Relaxed crystal structures

MnI2 (I-42d), relaxed in r2SCAN+U:
{"group": "I-42d", "cell": {"a": 6.459, "c": 12.051}, "sites": [["Mn", "4a", 0, 0, 0], ["I", "8d", 0.2489, 0.25, 0.125]]}

MnI2 (Pnnm), relaxed in r2SCAN+U:
{"group": "Pnnm", "cell": {"a": 6.794, "b": 7.262, "c": 4.217}, "sites": [["Mn", "2a", 0, 0, 0], ["I", "4g", 0.2675, 0.3399, 0]]}

Mn4NI5 (I-4), relaxed in r2SCAN+U:
{"group": "I-4", "cell": {"a": 9.959, "c": 6.833}, "sites": [["N", "2a", 0, 0, 0], ["I", "2b", 0, 0, 0.5], ["Mn", "8g", 0.0708, 0.1561, 0.1483], ["I", "8g", 0.3315, 0.143, 0.9586]]}

MnCrI4 (P2/c), relaxed in r2SCAN+U:
{"group": "P2/c", "cell": {"a": 7.126, "b": 4.222, "c": 14.322, "beta": 91.5}, "sites": [["Cr", "2a", 0, 0, 0], ["Mn", "2b", 0.5, 0.5, 0], ["I", "4g", 0.327, -0.0002, 0.1137], ["I", "4g", 0.8341, 0.4445, 0.117]]}

MnI2 (P63mc), relaxed in r2SCAN+U:
{"group": "P6_3mc", "cell": {"a": 4.182, "c": 14.309}, "sites": [["Mn", "2b", "1/3", "2/3", 0], ["I", "2a", 0, 0, 0.1163], ["I", "2b", "1/3", "2/3", 0.3837]]}

MnI2 (Pnnm), relaxed in r2SCAN+U:
{"group": "Pnnm", "cell": {"a": 6.975, "b": 21.668, "c": 4.193}, "sites": [["Mn", "2a", 0, 0, 0], ["Mn", "4g", 0.5, 0.6676, 0], ["I", "4g", 0.2354, 0.1125, 0], ["I", "4g", 0.2627, 0.4446, 0], ["I", "4g", 0.2289, 0.7777, 0]]}

CoMnI4 (P2221), relaxed in r2SCAN+U:
{"group": "P222_1", "cell": {"a": 6.428, "b": 11.751, "c": 6.412}, "sites": [["Mn", "2c", 0, 0.1299, 0.25], ["Co", "2d", 0.5, 0.3799, 0.25], ["I", "2a", 0.2483, 0, 0], ["I", "2b", 0.2629, 0.5, 0], ["I", "4e", 0.2578, 0.2583, 0.4924]]}
